Relaxed point defects in MgK2Se2 (Ibam)

Each is one defect in a periodic cell, named by the atoms that it adds and removes. Nearby atoms may have rearranged, and its site needn't be the most stable one. Unless it was free, the lattice is the bulk crystal's, which may come from another functional.

K in place of one Se atom (K21Mg10Se19, charge -3), relaxed in r2SCAN+rVV10:
50
Lattice="3.5624 -6.5459 9.7604 3.5624 6.5459 9.7604 -10.6871 -6.5459 3.2535" pbc="T T T"
K -2.069 -1.8 3.014
Se 1.229 -1.553 3.378
K -5.263 -4.08 3.481
Mg -10.093 -5.708 4.722
Mg -0.005 0.058 4.856
Se -4.672 -5.024 6.514
K -1.357 -4.549 6.518
Se -1.517 -1.332 6.493
K 2.243 -2.208 6.562
K -4.733 -1.732 6.594
Se 1.441 1.294 6.59
K -7.818 -4.668 6.928
Mg -3.611 -6.624 8.178
Mg -0.048 -0.082 8.153
Se 2.087 5.008 9.576
Se -5.367 -7.693 9.655
K -2.446 -2.03 9.709
Se 1.279 -1.596 9.792
Se -5.626 -1.166 9.836
Se -1.442 1.309 9.816
K 2.276 1.781 9.762
Se -2.285 -5.237 9.862
K 0.913 -4.894 9.917
K -5.889 -4.475 9.918
Mg -3.663 -6.801 11.426
Mg -0.047 -0.151 11.418
K -3.923 0.561 12.025
K -6.034 -8.99 12.996
Se -5.198 -5.441 13.033
Se 2.113 -5.074 13.049
K -1.17 -4.473 13.015
K 2.669 -1.94 12.998
Se 1.436 1.262 12.986
K 4.655 1.795 13.002
Se -1.804 -7.576 13.087
Se -1.576 -1.345 13.08
K -5.414 -2.216 13.216
Mg -3.574 -6.573 14.64
Mg 0.047 -0.135 14.666
Se 5.2 1.155 16.109
K 0.992 -4.714 16.159
K -2.725 -1.681 16.171
Se -4.779 -8.048 16.329
Se -2.372 -4.957 16.255
K 4.701 -2.018 16.29
Se 1.368 -1.531 16.344
Mg -3.627 -6.446 17.996
K -1.036 -4.178 19.107
K 2.5 -1.979 19.527
Mg -3.712 -6.05 21.24

K in place of one Se atom (K21Mg10Se19, charge +2, atomic moments summing to 0.3 μB), relaxed in r2SCAN+rVV10:
50
Lattice="3.5624 -6.5459 9.7604 3.5624 6.5459 9.7604 -10.6871 -6.5459 3.2535" pbc="T T T"
Mg -0.024 -0.009 1.593
K -2.311 -1.891 3.269
K -5.147 -4.193 3.487
Mg 0.013 0.073 4.859
Se -1.442 -1.345 6.441
Se -9.259 -7.872 6.45
Se -4.929 -5.1 6.544
K -1.241 -4.622 6.548
K 2.313 -1.895 6.525
K -4.699 -1.809 6.58
Se 1.374 1.421 6.558
K -8.153 -4.656 6.712
Mg -0.078 0.022 8.142
Mg -3.643 -6.564 8.204
K -2.334 -2.019 9.653
Se -5.149 -7.877 9.82
Se -2.252 -5.169 9.824
K 0.943 -4.702 9.771
K -6.018 -4.525 9.83
Se 1.257 -1.483 9.764
K 2.279 1.832 9.802
Se 2.159 5.092 9.771
Se -5.53 -1.154 9.878
Se -1.474 1.398 9.858
Mg -3.663 -6.567 11.436
Mg -0.053 -0.094 11.434
K -3.834 0.606 11.984
Se 2.218 -5.073 12.914
K -6.186 -8.566 13.019
Se -2.054 -7.769 13.019
K -1.108 -4.579 12.999
K 2.529 -1.874 13.03
Se -5.262 -5.425 13.078
Se -1.595 -1.345 13.079
Se 1.436 1.278 13.062
K 4.668 1.9 13.078
K -4.867 -2.375 13.169
Mg -3.637 -6.6 14.654
Mg -0.02 -0.101 14.717
K 1.091 -4.671 16.104
Se -2.278 -5.077 16.184
K 4.541 -1.92 16.247
K -2.504 -1.837 16.302
Se 5.653 1.405 16.321
Se -4.895 -8.022 16.375
Se 1.309 -1.487 16.365
Mg -3.56 -6.483 17.929
K -1.038 -4.332 18.958
K 2.421 -1.88 19.538
Mg -3.712 -6.611 21.115

K in place of one Mg atom (K21Mg9Se20, charge -1), relaxed in r2SCAN+rVV10:
50
Lattice="3.5624 -6.5459 9.7604 3.5624 6.5459 9.7604 -10.6871 -6.5459 3.2535" pbc="T T T"
K -0.003 0.015 1.625
K -5.976 -4.564 3.205
K -2.393 -1.838 3.22
Mg 0.015 -0.035 4.999
Se -5.01 -5.112 6.511
K -8.28 -4.722 6.499
K -1.104 -4.625 6.488
K -4.67 -1.898 6.469
Se -1.443 -1.424 6.615
Se 1.478 1.328 6.608
Se -9.088 -8.067 6.865
Mg -3.562 -6.479 8.131
Mg 0.026 -0.048 8.192
Se 1.963 5.026 9.394
Se -5.675 -1.418 9.649
Se -4.926 -7.908 9.758
Se -2.118 -5.11 9.752
K 1.155 -4.718 9.759
K -6.019 -4.619 9.777
K -2.45 -1.897 9.795
Se 1.426 -1.444 9.845
Se -1.393 1.378 9.791
K 2.417 1.911 9.766
K -8.166 -8.55 9.908
Mg -3.528 -6.503 11.375
Mg 0.003 -0.002 11.421
Se -5.558 -11.582 12.609
K -5.97 -8.453 12.979
Se -2.092 -7.888 12.986
Se -4.974 -5.12 12.996
K 2.41 -1.91 13.045
K -4.731 -1.838 13.049
Se -1.466 -1.343 13.038
Se 1.408 1.428 13.028
K 4.706 1.908 13.004
K -1.148 -4.566 13.058
Se 1.993 -5.038 13.419
Mg -3.564 -6.548 14.601
Mg -0.033 0.043 14.65
K 4.607 -2.003 16.113
Se -4.982 -7.992 16.18
Se -2.17 -5.164 16.232
Se 5.648 1.329 16.16
K -2.375 -1.926 16.317
Se 1.368 -1.361 16.266
K 1.094 -4.627 16.425
Mg -3.584 -6.592 17.833
K -1.093 -4.627 19.361
K 2.376 -1.929 19.468
Mg -3.577 -6.58 21.023

Mg in place of one Se atom (K20Mg11Se19, charge +4), relaxed in r2SCAN+rVV10:
50
Lattice="3.5624 -6.5459 9.7604 3.5624 6.5459 9.7604 -10.6871 -6.5459 3.2535" pbc="T T T"
Mg -0.198 -0.23 1.908
K -2.505 -1.966 3.435
K -5.686 -4.258 3.564
Mg 0.006 0.141 4.948
Se -1.403 -1.387 6.433
K -1.153 -4.726 6.485
K -4.686 -1.744 6.517
Se -9.206 -7.825 6.599
Se -4.902 -4.978 6.623
K 2.269 -1.863 6.561
Se 1.28 1.52 6.684
K -8.145 -4.609 6.847
Mg -3.644 -6.573 8.199
Mg -0.117 -0.015 8.153
K -2.163 -2.491 9.303
Se -5.259 -7.71 9.84
Se -2.007 -5.452 9.785
K 1.08 -4.735 9.806
Se 1.173 -1.485 9.821
Se -1.655 1.371 9.836
K 2.373 1.791 9.811
Se 2.364 5.077 9.774
K -6.065 -4.488 9.893
Se -5.23 -1.045 9.956
Mg -3.192 -0.128 11.058
Mg -3.617 -6.572 11.426
Mg -0.075 -0.016 11.436
K -6.214 -8.362 13.018
Se 2.212 -5.034 12.951
K -1.171 -4.494 12.985
K 2.518 -1.823 13.041
Se -1.915 -1.11 12.962
Se 1.327 1.35 13.028
Se -2.071 -7.775 13.05
Se -5.15 -5.307 13.064
K 4.646 1.953 13.057
K -4.91 -2.287 13.333
Mg -3.611 -6.546 14.661
Mg -0.113 0.079 14.715
K 1.025 -4.711 16.137
Se -2.247 -5.002 16.176
K 4.344 -1.857 16.19
Se 1.11 -1.531 16.221
K -2.487 -1.774 16.331
Se -4.865 -7.958 16.438
Se 5.812 1.423 16.389
Mg -3.51 -6.367 17.865
K -1.181 -4.121 19.023
K 2.538 -1.97 19.587
Mg -3.673 -6.782 20.978

Mg in place of one Se atom (K20Mg11Se19, charge -2, atomic moments summing to 0.6 μB), relaxed in r2SCAN+rVV10:
50
Lattice="3.5624 -6.5459 9.7604 3.5624 6.5459 9.7604 -10.6871 -6.5459 3.2535" pbc="T T T"
Mg -0.011 -0.028 1.499
K -5.601 -4.397 3.235
K -2.345 -1.956 3.223
Mg -0.001 -0.081 4.884
Se -4.858 -5.125 6.467
K -1.21 -4.589 6.493
K -4.774 -1.882 6.517
Se -1.506 -1.382 6.545
Se 1.515 1.248 6.485
Se -9.378 -8.104 6.554
K -8.19 -4.655 6.556
Mg -3.518 -6.52 8.115
Mg 0.024 -0.054 8.106
Se -4.957 -7.861 9.724
Se -2.166 -5.07 9.749
K -5.952 -4.635 9.735
Se -5.802 -1.456 9.725
Se 1.385 -1.458 9.743
Se -1.337 1.38 9.71
K 2.406 1.887 9.739
K -8.19 -8.696 9.823
K 1.12 -4.699 9.789
K -2.525 -1.828 9.797
Se 1.876 4.996 9.774
Mg -3.532 -6.495 11.388
Mg 0.016 -0.054 11.362
K 2.518 -2.052 12.928
Mg -5.385 -11.441 12.983
K -6.052 -8.233 12.995
Se -1.974 -7.715 13.019
Se -4.976 -5.106 13.008
K -1.066 -4.601 13.015
K -4.629 -1.87 13.007
Se -1.34 -1.454 13.011
Se 1.464 1.316 12.985
K 4.673 1.826 13.024
Se 2.088 -5.252 13.097
Mg -3.537 -6.497 14.641
Mg 0.061 -0.075 14.624
Se -4.933 -7.927 16.24
K 1.086 -4.67 16.248
K -2.53 -1.801 16.234
Se -2.213 -5.067 16.318
K 4.709 -2.029 16.306
Se 1.447 -1.437 16.281
Se 5.463 1.212 16.251
Mg -3.626 -6.533 17.943
K -1.035 -4.611 19.442
K 2.295 -1.945 19.535
Mg -3.633 -6.559 21.281

Mg in place of one Se atom (K20Mg11Se19, charge -4), relaxed in r2SCAN+rVV10:
50
Lattice="3.5624 -6.5459 9.7604 3.5624 6.5459 9.7604 -10.6871 -6.5459 3.2535" pbc="T T T"
Mg 0.204 -0.108 1.545
K -2.315 -1.925 3.226
K -5.645 -4.412 3.279
Se 1.159 -1.77 3.538
Mg -0.024 -0.097 4.963
Se -4.798 -5.132 6.464
K -1.256 -4.485 6.453
K -4.85 -1.88 6.482
Se 1.569 1.186 6.527
K -8.195 -4.577 6.604
Se -1.634 -1.297 6.613
Mg -3.464 -6.537 8.095
Mg 0.014 -0.058 8.131
Se -5.851 -1.493 9.644
Se -4.927 -7.847 9.687
Se -2.126 -5.068 9.737
K -5.929 -4.66 9.695
Se -1.327 1.405 9.731
K -2.554 -1.826 9.776
Se 1.354 -1.481 9.758
K 2.395 1.914 9.753
Se 1.898 5.016 9.796
K -8.133 -8.889 9.901
K 1.187 -4.737 9.852
Mg -3.515 -6.479 11.362
Mg -0.004 -0.067 11.37
K -4.575 -1.843 12.805
K -6.067 -8.191 12.944
K 2.566 -2.087 12.894
Mg -5.414 -11.395 13.036
Se -1.957 -7.684 13.006
Se -4.967 -5.071 12.959
K -1.003 -4.606 13.005
Se -1.303 -1.495 13.027
Se 1.418 1.334 12.977
K 4.599 1.716 12.977
Se 2.144 -5.254 13.137
Mg -3.526 -6.435 14.611
Mg 0.098 -0.12 14.631
Se -4.912 -7.897 16.168
K -2.728 -1.689 16.167
Se 5.286 1.097 16.158
Se -2.253 -4.991 16.317
K 1.038 -4.62 16.273
K 4.782 -2.084 16.342
Se 1.536 -1.422 16.286
Mg -3.662 -6.506 17.92
K -1.01 -4.609 19.476
K 2.33 -1.938 19.547
Mg -3.597 -6.402 21.253

Mg in place of one Se atom (K20Mg11Se19, charge +3, atomic moments summing to 0.2 μB), relaxed in r2SCAN+rVV10:
50
Lattice="3.5624 -6.5459 9.7604 3.5624 6.5459 9.7604 -10.6871 -6.5459 3.2535" pbc="T T T"
Mg -0.026 -0.112 1.755
K -2.398 -1.907 3.298
K -5.743 -4.241 3.556
Mg -0.018 0.134 4.915
Se -1.432 -1.372 6.42
K -1.157 -4.679 6.478
K -4.657 -1.785 6.484
Se -9.247 -7.874 6.605
Se -4.95 -5.016 6.606
K 2.261 -1.833 6.577
Se 1.222 1.537 6.678
K -8.184 -4.625 6.796
Mg -3.63 -6.548 8.179
Mg -0.171 0.004 8.162
K -2.185 -2.368 9.405
Se 2.375 5.117 9.731
Se -5.222 -7.723 9.809
Se -2.04 -5.39 9.788
K 1.083 -4.739 9.76
Se 1.164 -1.455 9.815
K 2.336 1.804 9.822
K -6.106 -4.514 9.881
Se -5.269 -1.205 9.864
Se -1.793 1.292 9.872
Mg -3.483 -0.035 11.271
Mg -3.619 -6.571 11.428
Mg -0.159 -0.031 11.431
Se 2.286 -5.002 12.892
K -6.184 -8.552 12.986
Se -2.021 -7.751 13.029
K -1.094 -4.51 12.977
K 2.552 -1.778 13.043
Se -1.921 -1.17 12.973
Se 1.27 1.368 13.005
Se -5.221 -5.422 13.082
K 4.673 1.893 13.11
K -4.927 -2.384 13.346
Mg -3.599 -6.577 14.662
Mg -0.144 0.062 14.689
Se -2.24 -5.031 16.181
K 1.044 -4.647 16.152
Se 1.205 -1.455 16.209
K -2.507 -1.789 16.331
K 4.519 -1.777 16.298
Se -4.842 -7.983 16.442
Se 5.911 1.441 16.402
Mg -3.451 -6.455 17.914
K -1.296 -4.171 19.097
K 2.483 -1.996 19.549
Mg -3.395 -6.583 21.145

Mg in place of one Se atom (K20Mg11Se19, charge +1, atomic moments summing to 0.4 μB), relaxed in r2SCAN+rVV10:
50
Lattice="3.5624 -6.5459 9.7604 3.5624 6.5459 9.7604 -10.6871 -6.5459 3.2535" pbc="T T T"
Mg 0.05 0.17 1.573
K -2.294 -1.871 3.186
K -5.67 -4.233 3.539
Mg -0.053 0.085 4.887
Se -9.327 -7.862 6.532
K -1.145 -4.704 6.492
K 2.262 -1.862 6.549
K -4.632 -1.802 6.508
Se -1.405 -1.434 6.455
Se -4.952 -5.066 6.577
Se 1.267 1.48 6.611
K -8.203 -4.659 6.694
Mg -3.624 -6.56 8.167
Mg -0.125 -0.013 8.158
K -2.254 -2.236 9.547
Se 2.291 5.107 9.731
Se -5.221 -7.727 9.783
Se -2.099 -5.326 9.786
K 1.068 -4.743 9.777
K -6.081 -4.504 9.843
Se 1.237 -1.455 9.817
Se -1.72 1.261 9.816
K 2.329 1.817 9.811
Se -5.363 -1.227 9.861
Mg -3.634 -6.572 11.424
Mg -0.154 -0.043 11.412
Mg -3.715 0.237 11.474
K -6.065 -8.8 12.959
Se -2.016 -7.74 13.024
Se 2.102 -5.087 13.011
K -1.16 -4.507 13.009
K 2.551 -1.871 13.026
Se -1.868 -1.206 12.967
Se 1.291 1.343 13.016
Se -5.221 -5.428 13.082
K 4.7 1.896 13.122
K -5.047 -2.317 13.26
Mg -3.613 -6.598 14.668
Mg -0.137 -0.013 14.662
Se -2.254 -5.064 16.2
K 1.062 -4.669 16.186
Se 1.266 -1.456 16.239
K -2.577 -1.798 16.29
Se -4.855 -8.001 16.432
K 4.67 -1.792 16.389
Se 5.859 1.433 16.376
Mg -3.453 -6.51 17.982
K -1.244 -4.181 19.076
K 2.505 -1.99 19.557
Mg -3.274 -6.308 21.36

Mg in place of one Se atom (K20Mg11Se19, charge -3, atomic moments summing to 0.3 μB), relaxed in r2SCAN+rVV10:
50
Lattice="3.5624 -6.5459 9.7604 3.5624 6.5459 9.7604 -10.6871 -6.5459 3.2535" pbc="T T T"
Mg 0.049 0.089 1.554
K -5.585 -4.381 3.25
K -2.306 -1.95 3.213
Mg -0.013 -0.08 4.914
Se -4.805 -5.139 6.471
K -1.256 -4.575 6.471
K -4.802 -1.882 6.488
Se 1.535 1.209 6.514
Se -9.435 -8.145 6.608
K -8.14 -4.575 6.62
Se -1.533 -1.383 6.576
Mg -3.485 -6.558 8.106
Mg 0.032 -0.089 8.123
Se -5.87 -1.529 9.645
Se -4.932 -7.88 9.716
Se -2.141 -5.084 9.734
K -5.941 -4.689 9.714
Se -1.311 1.377 9.712
K 2.399 1.889 9.747
K -8.168 -8.774 9.838
K 1.137 -4.726 9.775
K -2.588 -1.827 9.799
Se 1.386 -1.486 9.769
Se 1.954 5.023 9.791
Mg -3.512 -6.502 11.37
Mg 0.003 -0.076 11.367
K 2.552 -2.096 12.921
Mg -5.337 -11.426 13.018
K -6.036 -8.254 12.989
Se -1.95 -7.685 13.017
Se -4.97 -5.094 12.963
K -1.088 -4.564 13.014
K -4.724 -1.846 12.996
Se -1.39 -1.438 13.01
Se 1.446 1.299 12.979
K 4.635 1.813 13.005
Se 2.02 -5.261 13.173
Mg -3.535 -6.456 14.622
Mg 0.068 -0.113 14.62
Se -4.955 -7.872 16.191
K -2.605 -1.748 16.216
Se 5.359 1.172 16.194
Se -2.239 -5.024 16.316
K 1.053 -4.681 16.29
K 4.772 -2.049 16.332
Se 1.48 -1.464 16.268
Mg -3.655 -6.511 17.924
K -0.999 -4.622 19.439
K 2.358 -1.946 19.538
Mg -3.566 -6.43 21.233

One interstitial Mg atom (K48Mg25Se48, charge +2), relaxed in r2SCAN+rVV10:
121
Lattice="10.6871 -6.5459 -9.7604 -10.6871 -6.5459 -9.7604 7.1248 13.0918 -6.5069" pbc="T T T"
Mg 7.09 -0.057 -24.393
K 4.663 -1.975 -22.867
Se 5.675 1.389 -22.815
K 9.498 1.851 -22.759
Mg 3.536 -6.643 -21.169
Mg 6.979 -0.012 -21.138
K 2.182 -2.349 -19.808
K 4.947 2.319 -19.805
K 1.074 -8.568 -19.549
Se 2.046 -5.388 -19.493
K 5.954 -4.675 -19.521
Se 8.372 1.36 -19.486
K 11.754 1.861 -19.52
Se 5.293 -1.291 -19.412
Se 1.841 1.232 -19.426
Mg 3.576 -6.724 -17.906
Mg 0.147 -0.021 -17.898
Mg 3.567 -0.022 -17.894
Mg 6.979 -0.025 -17.889
Se 1.834 -1.275 -16.365
Se 5.292 1.244 -16.37
K -1.114 -8.396 -16.326
Se 5.102 -5.405 -16.313
Se -2.087 -5.11 -16.304
K 1.202 -4.666 -16.269
K 8.326 -4.733 -16.254
K -2.467 -1.905 -16.271
Se 8.379 -1.404 -16.296
Se -1.252 1.366 -16.303
Se 12.801 1.352 -16.271
K 9.585 1.931 -16.275
K -1.174 4.644 -16.26
K 5.929 4.632 -16.254
K 13.154 4.581 -16.299
Se 16.404 5.091 -16.279
Se 2.068 5.344 -16.284
Se 2.134 -8.022 -16.243
Se 9.207 5.183 -16.246
K 4.952 -2.365 -15.978
K 2.184 2.306 -15.986
Mg 3.612 -6.656 -14.647
Mg -3.511 -6.444 -14.634
Mg 0.145 0.019 -14.638
Mg 6.987 -0.028 -14.641
Mg 10.703 6.523 -14.648
Mg 3.545 6.614 -14.608
Se 2.253 -5.14 -13.066
Se -1.28 -1.411 -13.112
Se 12.773 -1.42 -13.055
Se 8.38 1.446 -13.113
K 11.726 1.803 -13.075
Se 12.113 5.075 -13.063
K 13.142 8.459 -13.114
K -5.921 -8.446 -13.009
K 1.173 -8.414 -13.008
Se 4.968 -8.024 -12.966
Se -2.042 -7.732 -12.966
Se 9.291 -5.193 -13.014
Se -4.988 -5.092 -13.038
K 6.022 -4.742 -12.955
K -1.002 -4.609 -12.995
K -4.615 -1.89 -13.029
K 9.496 -1.937 -13.024
Se 5.692 -1.439 -12.966
Se -5.734 1.367 -12.991
Se 1.443 1.427 -12.965
K -2.443 1.835 -13.016
K 8.253 4.686 -13
Se 4.977 5.154 -13.031
Se 2.072 7.891 -12.952
K 6.089 8.432 -12.992
K 2.468 -1.925 -12.912
K 4.666 1.937 -12.901
K 1.048 4.69 -12.946
Se -2.307 5.059 -12.894
Se 9.44 7.975 -12.912
Mg 3.566 -6.571 -11.379
Mg -3.552 -6.384 -11.37
Mg 0.023 -0.002 -11.374
Mg 7.097 0.002 -11.382
Mg 3.566 6.526 -11.372
Mg 10.832 6.501 -11.39
Se 5.001 -5.192 -9.758
K 8.277 -4.646 -9.798
K -2.426 -1.904 -9.751
Se -5.654 -1.432 -9.819
Se 1.453 -1.387 -9.763
Se 8.527 -1.384 -9.781
Se -1.444 1.357 -9.769
K 9.515 1.858 -9.781
Se 5.019 7.894 -9.755
K 8.229 8.443 -9.762
Se -9.282 -5.226 -9.717
Se -2.103 -5.107 -9.694
K -6.061 -4.594 -9.744
K 1.159 -4.616 -9.748
K 4.724 -1.938 -9.702
Se 5.711 1.395 -9.739
K 2.455 1.909 -9.708
K -1.091 4.602 -9.736
K 6.029 4.617 -9.745
Se 2.139 5.133 -9.747
Se 9.433 5.144 -9.731
Mg 0.011 -0.029 -8.133
Mg 7.139 0.016 -8.119
Mg 3.564 6.53 -8.13
K -4.601 -2.033 -6.51
K 2.494 -1.866 -6.501
Se -1.361 -1.45 -6.5
Se 5.79 -1.394 -6.453
Se 1.405 1.387 -6.509
K 4.673 1.931 -6.491
K 1.087 4.615 -6.505
Se 5.015 5.166 -6.507
K 6.037 8.417 -6.503
Mg 0.037 -0.047 -4.87
Mg 3.553 6.516 -4.885
K -2.441 -1.958 -3.269
Se 1.475 -1.427 -3.241
K 2.433 1.898 -3.243
Mg 0.012 -0.046 -1.631

One K vacancy (K47Mg24Se48, charge -1), relaxed in r2SCAN+rVV10:
119
Lattice="10.6871 -6.5459 -9.7604 -10.6871 -6.5459 -9.7604 7.1248 13.0918 -6.5069" pbc="T T T"
Mg 7.112 -0.032 -24.389
K 9.511 1.928 -22.841
K 4.693 -1.95 -22.748
Se 5.695 1.366 -22.748
Mg 3.483 -6.661 -21.125
Mg 7.125 -0.015 -21.129
K 11.803 1.936 -19.554
Se 2.197 -5.12 -19.53
K 5.912 -4.667 -19.518
K 2.444 -1.912 -19.511
Se 5.705 -1.4 -19.497
Se 1.424 1.388 -19.513
Se 8.551 1.376 -19.504
K 4.714 1.931 -19.522
Mg 3.479 -6.666 -17.935
Mg 0.004 -0.018 -17.892
Mg 7.131 -0.015 -17.871
K -0.964 -8.466 -16.566
Se -2.131 -5.179 -16.295
Se 4.956 -5.183 -16.298
K 1.178 -4.654 -16.284
K -2.426 -1.943 -16.279
K 4.689 -1.941 -16.262
Se 1.421 -1.393 -16.251
Se -1.424 1.381 -16.275
Se 12.836 1.4 -16.31
K 2.437 1.912 -16.268
K -1.134 4.632 -16.259
K 5.999 4.628 -16.29
K 13.12 4.629 -16.253
Se 2.135 5.162 -16.291
Se 9.271 5.152 -16.256
Se 2.197 -7.967 -16.161
K 8.224 -4.634 -16.242
Se 8.551 -1.405 -16.244
Se 5.715 1.384 -16.25
K 9.561 1.901 -16.248
Se 16.365 5.118 -16.25
Mg -3.545 -6.573 -14.667
Mg 3.553 6.56 -14.672
Mg 3.594 -6.535 -14.613
Mg -0.013 -0.001 -14.636
Mg 7.137 -0.036 -14.613
Mg 10.696 6.544 -14.628
Se 12.882 -1.417 -13.133
K -6.009 -8.45 -13.025
K 1.133 -8.466 -13.03
Se -2.124 -7.93 -13.028
Se 5.024 -7.915 -12.975
Se -4.988 -5.165 -13.037
Se 9.258 -5.169 -12.996
Se 2.156 -5.145 -12.984
K -1.115 -4.639 -13.04
K 6.011 -4.597 -13
K -4.721 -1.921 -13.021
K 2.403 -1.913 -13.001
Se -1.434 -1.394 -13.012
Se 5.625 -1.363 -13.027
Se -5.729 1.359 -13
Se 1.396 1.398 -13.007
Se 8.547 1.368 -12.99
K -2.475 1.895 -12.999
K 4.662 1.929 -13.031
K 11.855 1.891 -13.012
K 1.115 4.64 -13.031
K 8.259 4.607 -13.01
Se -2.148 5.128 -12.991
Se 12.116 5.15 -13.009
Se 4.985 5.167 -13.047
Se 2.123 7.933 -13.043
Se 9.263 7.925 -12.999
K 5.997 8.467 -13.032
K 13.133 8.488 -13.01
K 9.727 -1.916 -12.71
Mg -3.564 -6.536 -11.411
Mg 3.579 -6.54 -11.368
Mg -0.022 0.001 -11.378
Mg 7.046 0.016 -11.385
Mg 3.555 6.549 -11.419
Mg 10.696 6.53 -11.379
Se -2.125 -5.162 -9.782
K -6.088 -4.59 -9.774
K 1.135 -4.635 -9.757
K -2.428 -1.931 -9.757
K 4.692 -1.927 -9.758
Se -5.633 -1.391 -9.771
Se 8.368 -1.409 -9.761
Se 5.617 1.421 -9.763
K 9.634 1.785 -9.766
K 6.014 4.629 -9.786
Se 9.296 5.109 -9.759
Se 2.128 5.168 -9.789
Se 4.994 7.932 -9.803
K 8.259 8.445 -9.756
Se -9.318 -5.18 -9.741
Se 5.001 -5.158 -9.735
K 8.319 -4.621 -9.741
Se 1.399 -1.393 -9.75
Se -1.445 1.383 -9.748
K 2.39 1.926 -9.747
K -1.14 4.616 -9.746
Mg 3.566 6.55 -8.17
Mg -0.022 0 -8.118
Mg 7.049 0.024 -8.138
Se 5.023 5.178 -6.566
K -4.718 -1.91 -6.515
K 2.405 -1.917 -6.499
Se -1.436 -1.395 -6.49
Se 5.635 -1.364 -6.494
Se 1.402 1.387 -6.493
K 4.649 1.941 -6.471
K 1.11 4.636 -6.495
K 6.001 8.452 -6.511
Mg -0.009 -0.002 -4.861
Mg 3.589 6.554 -4.924
K -2.433 -1.924 -3.242
Se 1.409 -1.41 -3.245
K 2.382 1.94 -3.158
Mg -0.013 -0.026 -1.599
